Relaxed surfaces of ThPt4Sr (F-43m)

Miller indices refer to the conventional cell with roughly a = 7.8 Å. A slab's termination, or an adsorbate's site, needn't be the most stable one. Unless it was free, the lattice is the bulk crystal's, which may come from another functional.

A (100) slab (32 Pt, 8 Sr and 8 Th atoms), relaxed in r2SCAN:
48
Lattice="7.7885 0 0 0 7.7885 0 0 0 31.1971" pbc="T T F"
Th 0 0 8.356
Sr 2.576 2.576 8.631
Sr 5.212 5.212 8.631
Pt 5.063 0.651 8.873
Pt 7.137 2.725 8.873
Pt 0.651 5.063 8.873
Pt 2.725 7.137 8.873
Pt 4.888 2.9 10.712
Pt 2.9 4.888 10.712
Pt 6.828 0.961 10.931
Pt 0.961 6.828 10.931
Th 3.894 0 11.475
Th 0 3.894 11.475
Pt 2.902 2.902 12.596
Pt 4.887 4.887 12.596
Pt 0.968 0.968 12.815
Pt 6.82 6.82 12.815
Sr 5.811 1.978 13.638
Sr 1.978 5.811 13.638
Pt 2.975 1.029 14.637
Pt 1.029 2.975 14.637
Pt 6.76 4.813 14.637
Pt 4.813 6.76 14.637
Th 0 0 15.575
Th 3.894 3.894 15.622
Pt 4.923 0.919 16.561
Pt 6.869 2.866 16.561
Pt 0.919 4.923 16.561
Pt 2.866 6.869 16.561
Sr 1.917 1.917 17.559
Sr 5.872 5.872 17.559
Pt 4.862 2.926 18.382
Pt 2.926 4.862 18.382
Pt 6.796 0.993 18.601
Pt 0.993 6.796 18.601
Th 3.894 0 19.722
Th 0 3.894 19.722
Pt 2.933 2.933 20.266
Pt 4.855 4.855 20.266
Pt 0.994 0.994 20.485
Pt 6.795 6.795 20.485
Pt 3.243 1.169 22.324
Pt 1.169 3.243 22.324
Pt 6.62 4.546 22.324
Pt 4.546 6.62 22.324
Sr 6.47 1.318 22.566
Sr 1.318 6.47 22.566
Th 3.894 3.894 22.841

A (110) slab (20 Pt, 5 Sr and 5 Th atoms), relaxed in r2SCAN with the first 8 atoms held:
30
Lattice="5.5073 0 0 0 7.7885 0 0 0 29.394" pbc="T T F"
Pt 0 2.923 13.317
Pt 2.754 6.817 13.323
Pt 1.38 0.972 14.697
Pt 4.128 0.972 14.697
Th 2.754 3.894 14.697
Sr 0 5.841 14.697
Pt 0 2.923 16.077
Pt 2.754 6.817 16.071
Sr 0 6.452 7.945
Pt 0 3.392 8.112
Th 2.754 3.905 9.264
Pt 1.402 1.015 9.392
Pt 4.105 1.015 9.392
Pt 2.754 6.595 10.229
Pt 0 2.911 10.67
Th 0 7.51 11.649
Pt 1.382 4.841 11.936
Pt 4.126 4.841 11.936
Sr 2.754 1.842 12.019
Sr 2.754 1.842 17.375
Pt 1.382 4.841 17.458
Pt 4.126 4.841 17.458
Th 0 7.51 17.745
Pt 0 2.911 18.724
Pt 2.754 6.595 19.165
Pt 1.402 1.015 20.002
Pt 4.105 1.015 20.002
Th 2.754 3.905 20.13
Pt 0 3.392 21.282
Sr 0 6.452 21.449

A (111) slab (24 Pt, 6 Sr and 6 Th atoms), relaxed in r2SCAN with the first 16 atoms held:
36
Lattice="5.5073 0 0 0 9.539 0 0 0 29.1101" pbc="T T F"
Sr 0 0 12.307
Sr 2.754 4.769 12.307
Pt 2.754 1.59 12.865
Pt 0 6.359 12.865
Th 0 3.18 13.431
Th 2.754 7.949 13.431
Pt 1.374 0.793 15.118
Pt 4.133 0.793 15.118
Pt 2.754 3.183 15.118
Pt 1.38 5.563 15.118
Pt 4.128 5.563 15.118
Pt 0 7.952 15.118
Sr 0 3.18 16.803
Sr 2.754 7.949 16.803
Pt 0 0 17.362
Pt 2.754 4.769 17.362
Sr 2.754 1.634 7.28
Pt 0 2.585 8.344
Pt 2.754 8.21 8.378
Th 0 9.327 8.943
Th 2.754 5.183 8.98
Pt 0 4.769 10.392
Pt 1.369 7.13 10.609
Pt 4.139 7.13 10.609
Pt 2.754 0.021 10.714
Pt 1.384 2.427 10.675
Pt 4.123 2.427 10.675
Th 2.754 1.581 17.99
Th 0 6.353 18.557
Pt 1.383 3.868 19.534
Pt 4.124 3.868 19.534
Pt 2.754 6.389 19.528
Pt 0 1.584 19.617
Pt 1.427 8.799 19.557
Pt 4.08 8.799 19.557
Sr 2.754 1.581 21.462

A (331) slab (24 Pt, 6 Sr and 6 Th atoms), relaxed in r2SCAN with the first 14 atoms held:
36
Lattice="5.5073 0 0 2.7537 12.0029 0 0 0 26.1198" pbc="T T F"
Pt 5.507 3.793 11.163
Th 5.507 8.844 11.384
Pt 2.754 0.001 12.05
Pt 4.133 6 12.054
Pt 6.881 6 12.054
Sr 2.754 3.159 12.724
Pt 2.754 8.215 12.949
Th 5.507 1.263 13.17
Pt 5.507 4.423 13.837
Pt 4.128 10.422 13.841
Pt 6.887 10.422 13.841
Sr 5.507 7.581 14.511
Pt 2.754 0.634 14.736
Th 2.754 5.686 14.957
Th 5.51 0.537 8.079
Sr 5.507 6.662 8.211
Pt 5.508 3.444 8.526
Pt 4.112 9.339 8.868
Pt 6.905 9.341 8.867
Pt 5.507 11.598 9.137
Th 2.753 4.382 9.583
Pt 2.753 7.283 10.047
Pt 1.394 1.631 10.282
Pt 4.116 1.629 10.281
Sr 2.754 10.795 11.012
Pt 2.755 8.87 15.532
Pt 1.391 2.869 15.586
Pt 4.115 2.871 15.588
Pt 5.511 5.048 16.516
Th 5.507 10.337 16.724
Pt 4.117 7.223 17.182
Pt 6.88 7.239 17.183
Pt 2.752 1.164 17.319
Pt 2.747 9.754 17.944
Sr 5.505 0.87 18.058
Sr 2.751 4.341 18.222

A (221) slab (32 Pt, 8 Sr and 8 Th atoms), relaxed in r2SCAN with the first 18 atoms held:
48
Lattice="5.5073 0 0 0 16.522 0 0 0 25.6809" pbc="T T F"
Sr 0 15.604 11.055
Pt 1.374 6.423 11.38
Pt 4.133 6.423 11.38
Th 2.754 13.768 11.704
Pt 2.754 0.46 12.025
Pt 2.754 8.723 12.031
Sr 2.754 3.672 12.353
Pt 1.38 11.013 12.678
Pt 4.128 11.013 12.678
Th 0 1.836 13.002
Pt 0 5.049 13.324
Pt 0 13.312 13.329
Sr 0 8.261 13.651
Pt 1.374 15.602 13.977
Pt 4.133 15.602 13.977
Th 2.754 6.425 14.3
Pt 2.754 1.38 14.627
Pt 2.754 9.639 14.622
Sr 0 6.834 7.865
Th 0 0.605 8.028
Sr 2.754 10.689 7.996
Pt 0 3.608 8.222
Pt 0 11.35 8.473
Pt 1.388 13.917 9.022
Pt 4.119 13.917 9.022
Th 2.754 4.555 9.12
Pt 2.754 16.215 9.196
Pt 2.754 7.71 9.38
Pt 1.397 1.898 10.09
Pt 4.11 1.898 10.09
Th 0 9.394 10.477
Pt 0 4.162 10.828
Pt 0 12.451 10.826
Sr 2.754 12.772 14.893
Pt 1.403 3.702 15.226
Pt 4.104 3.702 15.226
Pt 0 5.965 15.887
Th 0 10.831 16.098
Pt 0 14.706 16.134
Pt 1.387 8.158 16.458
Pt 4.12 8.158 16.458
Th 2.754 15.683 16.682
Pt 2.754 10.546 17.149
Sr 0 1.577 17.175
Pt 2.754 2.062 17.165
Pt 1.381 12.892 17.542
Pt 4.126 12.892 17.542
Sr 2.754 5.307 17.71

A (221) slab (64 Pt, 16 Sr and 16 Th atoms), relaxed in r2SCAN with the first 40 atoms held:
96
Lattice="11.0146 0 0 0 16.522 0 0 0 26.0047" pbc="T T F"
Pt 2.754 7.803 11.051
Pt 8.261 7.803 11.051
Pt 2.754 16.066 11.057
Pt 8.261 16.066 11.057
Sr 2.754 11.015 11.379
Sr 8.261 11.015 11.379
Pt 1.38 1.834 11.704
Pt 4.128 1.834 11.704
Pt 6.887 1.834 11.704
Pt 9.635 1.834 11.704
Th 0 9.179 12.028
Th 5.507 9.179 12.028
Pt 0 12.392 12.349
Pt 5.507 12.392 12.349
Pt 0 4.133 12.355
Pt 5.507 4.133 12.355
Sr 0 15.604 12.677
Sr 5.507 15.604 12.677
Pt 1.374 6.423 13.002
Pt 4.133 6.423 13.002
Pt 6.881 6.423 13.002
Pt 9.641 6.423 13.002
Th 2.754 13.768 13.326
Th 8.261 13.768 13.326
Pt 2.754 0.46 13.647
Pt 8.261 0.46 13.647
Pt 2.754 8.723 13.653
Pt 8.261 8.723 13.653
Sr 2.754 3.672 13.975
Sr 8.261 3.672 13.975
Pt 1.38 11.013 14.3
Pt 4.128 11.013 14.3
Pt 6.887 11.013 14.3
Pt 9.635 11.013 14.3
Th 0 1.836 14.624
Th 5.507 1.836 14.624
Pt 0 5.049 14.945
Pt 5.507 5.049 14.945
Pt 0 13.312 14.951
Pt 5.507 13.312 14.951
Sr 2.754 1.853 7.792
Sr 8.261 1.968 8.032
Pt 1.383 4.449 8.297
Pt 4.125 4.449 8.297
Pt 8.261 4.938 8.313
Th 2.754 12.429 8.304
Th 8.261 12.44 8.298
Pt 2.754 15.304 8.468
Pt 8.261 15.317 8.465
Pt 2.754 6.839 8.628
Sr 5.873 6.822 8.649
Sr 10.649 6.822 8.649
Pt 1.377 9.333 9.312
Pt 4.131 9.333 9.312
Pt 6.915 9.543 9.348
Pt 9.607 9.543 9.348
Th 5.514 16.307 9.339
Th 11.008 16.307 9.339
Pt 5.548 2.606 9.47
Pt 10.974 2.606 9.47
Pt 0.131 11.678 9.467
Pt 5.377 11.678 9.467
Pt 6.873 13.755 10.412
Pt 9.649 13.755 10.412
Pt 1.371 13.823 10.467
Pt 4.137 13.823 10.467
Th 2.754 4.733 10.703
Th 8.261 4.605 10.888
Sr 0.643 8.076 15.549
Sr 4.865 8.076 15.549
Pt 1.36 15.593 15.539
Pt 4.147 15.593 15.539
Pt 6.861 15.605 15.52
Pt 9.661 15.605 15.52
Th 8.261 6.483 15.947
Pt 2.754 1.305 16.211
Pt 8.261 1.292 16.286
Pt 8.261 9.886 16.347
Pt 2.754 10.588 16.607
Pt 6.888 3.514 16.714
Pt 9.634 3.514 16.714
Pt 1.344 3.457 16.806
Pt 4.164 3.457 16.806
Th 5.769 11.284 16.967
Th 10.753 11.284 16.967
Pt 5.581 14.067 17.476
Pt 10.94 14.067 17.476
Pt 0.195 5.857 17.558
Pt 5.313 5.857 17.558
Pt 6.846 8.039 17.736
Pt 9.676 8.039 17.736
Sr 2.754 13.54 17.662
Sr 0.157 0.777 18.05
Sr 5.351 0.777 18.05
Th 2.754 5.569 18.046
Sr 8.261 14.569 18.223

A (111) slab (12 Pt, 3 Sr and 3 Th atoms), relaxed in r2SCAN with the first 6 atoms held:
18
Lattice="5.5073 0 0 -2.7537 4.7695 0 0 0 27.425" pbc="T T F"
Sr 0 0 12.307
Pt 2.754 1.59 12.865
Th 0 3.18 13.431
Pt 1.374 0.793 15.118
Pt 4.133 0.793 15.118
Pt 2.754 3.183 15.118
Sr 2.754 1.59 7.192
Pt 0 3.18 8.308
Th 0 0 9.086
Pt 2.754 0.016 10.573
Pt 1.391 2.377 10.573
Pt 4.117 2.377 10.573
Sr 0 3.18 16.832
Pt 0 0 17.344
Th 2.754 1.59 18.417
Pt 0 1.608 19.528
Pt -1.361 3.966 19.528
Pt 1.361 3.966 19.528

A (211) slab (28 Pt, 7 Sr and 7 Th atoms), relaxed in r2SCAN with the first 14 atoms held:
42
Lattice="5.5073 0 0 0 13.4901 0 0 0 26.7521" pbc="T T F"
Pt 1.374 11.803 11.789
Pt 4.133 11.803 11.789
Sr 0 1.124 12.583
Pt 2.754 2.809 12.579
Th 0 4.497 12.583
Pt 0 9.559 12.583
Pt 1.38 7.306 13.379
Pt 4.128 7.306 13.379
Th 2.754 0 14.173
Pt 2.754 5.062 14.173
Sr 2.754 10.118 14.173
Pt 0 11.803 14.169
Pt 1.374 2.809 14.969
Pt 4.133 2.809 14.969
Sr 2.754 0.664 7.146
Pt 0 2.276 7.945
Sr 0 9.817 8.002
Th 2.754 4.317 8.108
Pt 1.445 7.228 8.768
Pt 4.062 7.228 8.768
Pt 0 4.988 9.295
Pt 2.754 11.818 9.315
Th 0 13.402 9.53
Pt 1.394 2.826 10.244
Pt 4.114 2.826 10.244
Th 2.754 9.22 10.725
Pt 2.754 0.571 10.982
Pt 0 7.345 11.023
Sr 2.754 5.752 11.094
Pt 0 0.589 15.733
Sr 0 5.719 15.68
Pt 2.754 7.316 15.723
Th 0 9.218 16.249
Pt 1.421 11.855 16.459
Pt 4.086 11.855 16.459
Pt 2.754 9.609 17.227
Pt 0 2.834 17.292
Th 2.754 4.647 17.382
Sr 2.754 0.893 17.799
Pt 1.367 7.334 18.026
Pt 4.14 7.334 18.026
Pt 0 5.075 18.561

A (311) slab (20 Pt, 5 Sr and 5 Th atoms), relaxed in r2SCAN with the first 11 atoms held:
30
Lattice="5.5073 0 0 -2.7537 9.1329 0 0 0 26.4804" pbc="T T F"
Pt 2.754 5.815 11.625
Th 2.754 0.83 12.507
Pt 1.374 3.735 12.802
Pt 4.133 3.735 12.802
Pt 2.754 8.301 12.797
Sr 0 6.642 13.094
Pt 0 1.664 13.974
Th 2.754 5.812 14.855
Pt 0 4.15 15.146
Pt -1.374 8.717 15.15
Pt 1.374 8.717 15.15
Sr 2.748 5.225 6.989
Pt 0.002 7.355 8.121
Th 2.755 8.957 8.095
Pt 1.304 2.874 8.256
Pt 4.2 2.878 8.255
Pt 2.755 0.824 9.288
Th -0.004 5.133 9.821
Pt 2.753 3.372 10.464
Pt -1.401 7.905 10.472
Pt 1.402 7.905 10.472
Sr 0 1.792 10.798
Sr 2.755 2.457 15.379
Pt 0.001 6.66 16.282
Th 0.002 1.831 17.292
Pt 2.748 0.014 17.449
Pt 1.416 4.582 17.37
Pt 4.092 4.585 17.37
Sr 2.753 7.307 18.24
Pt 2.759 2.452 18.321

A (531) slab (32 Pt, 8 Sr and 8 Th atoms), relaxed in r2SCAN with the first 19 atoms held:
48
Lattice="9.539 0 0 -1.5898 9.4055 0 0 0 25.6607" pbc="T T F"
Sr 7.949 7.793 10.772
Pt 2.386 2.824 11.268
Pt 7.156 2.819 11.265
Pt 1.59 7.526 11.263
Th 4.769 7.256 11.76
Pt 4.766 4.03 11.925
Sr 4.769 0.806 12.089
Pt 7.949 0.539 12.579
Pt 2.386 5.237 12.582
Pt 7.156 5.242 12.585
Th 1.59 0.269 13.076
Pt -0.003 6.449 13.242
Sr 0 3.225 13.405
Pt 3.18 2.958 13.896
Pt 2.386 7.661 13.901
Pt 7.156 7.656 13.898
Th 6.359 2.687 14.393
Pt 4.766 8.868 14.558
Sr 4.769 5.643 14.722
Sr 8.019 3.359 7.603
Th 0.371 0.271 8.084
Sr 3.178 5.897 8.08
Pt 8.033 6.194 8.347
Pt 1.602 2.912 8.653
Pt 0.691 7.539 8.704
Pt 5.67 7.465 8.976
Th 4.656 2.541 9.278
Pt 7.262 0.703 9.503
Pt 3.333 8.757 9.48
Pt 6.133 4.914 9.746
Pt 2.494 0.476 9.954
Th 0.21 4.865 10.383
Pt -0.003 1.629 10.596
Pt 8.818 0.686 15.121
Pt 7.962 5.363 15.129
Pt 3.995 0.697 15.185
Pt 1.534 1.993 15.801
Th 1.497 5.207 15.97
Pt 8.627 3.065 16.412
Pt 3.943 3.117 16.457
Pt 3.345 7.871 16.548
Th 6.542 7.583 16.87
Pt 6.28 4.296 16.975
Pt 3.909 5.546 17.537
Sr 0.65 8.769 17.52
Pt -0.73 5.856 17.569
Pt 8.995 0.584 17.741
Sr 6.014 1.251 17.853

A (211) slab (28 Pt, 7 Sr and 7 Th atoms), relaxed in r2SCAN with the first 18 atoms held:
42
Lattice="5.5073 0 0 0 13.4901 0 0 0 25.9588" pbc="T T F"
Pt 2.754 0.566 10.993
Sr 2.754 5.621 10.993
Pt 0 7.306 10.99
Th 2.754 8.993 10.993
Pt 1.374 11.803 11.789
Pt 4.133 11.803 11.789
Sr 0 1.124 12.583
Pt 2.754 2.809 12.579
Th 0 4.497 12.583
Pt 0 9.559 12.583
Pt 1.38 7.306 13.379
Pt 4.128 7.306 13.379
Th 2.754 0 14.173
Pt 2.754 5.062 14.173
Sr 2.754 10.118 14.173
Pt 0 11.803 14.169
Pt 1.374 2.809 14.969
Pt 4.133 2.809 14.969
Sr 2.754 0.62 7.12
Pt 0 2.278 7.91
Th 2.754 4.351 8.006
Pt 2.754 9.4 8.299
Sr 0 9.951 8.364
Pt 1.431 7.04 8.666
Pt 4.076 7.04 8.666
Pt 0 4.898 9.265
Pt 2.754 11.904 9.28
Th 0 0.006 9.536
Pt 1.397 2.795 10.235
Pt 4.11 2.795 10.235
Pt 0 0.595 15.747
Sr 0 5.724 15.691
Pt 2.754 7.311 15.709
Th 0 9.191 16.239
Pt 1.419 11.83 16.468
Pt 4.088 11.83 16.468
Th 2.754 4.566 17.215
Pt 2.754 9.566 17.223
Pt 0 3.098 17.281
Sr 2.754 0.841 17.786
Pt 1.341 7.184 17.974
Pt 4.167 7.184 17.974
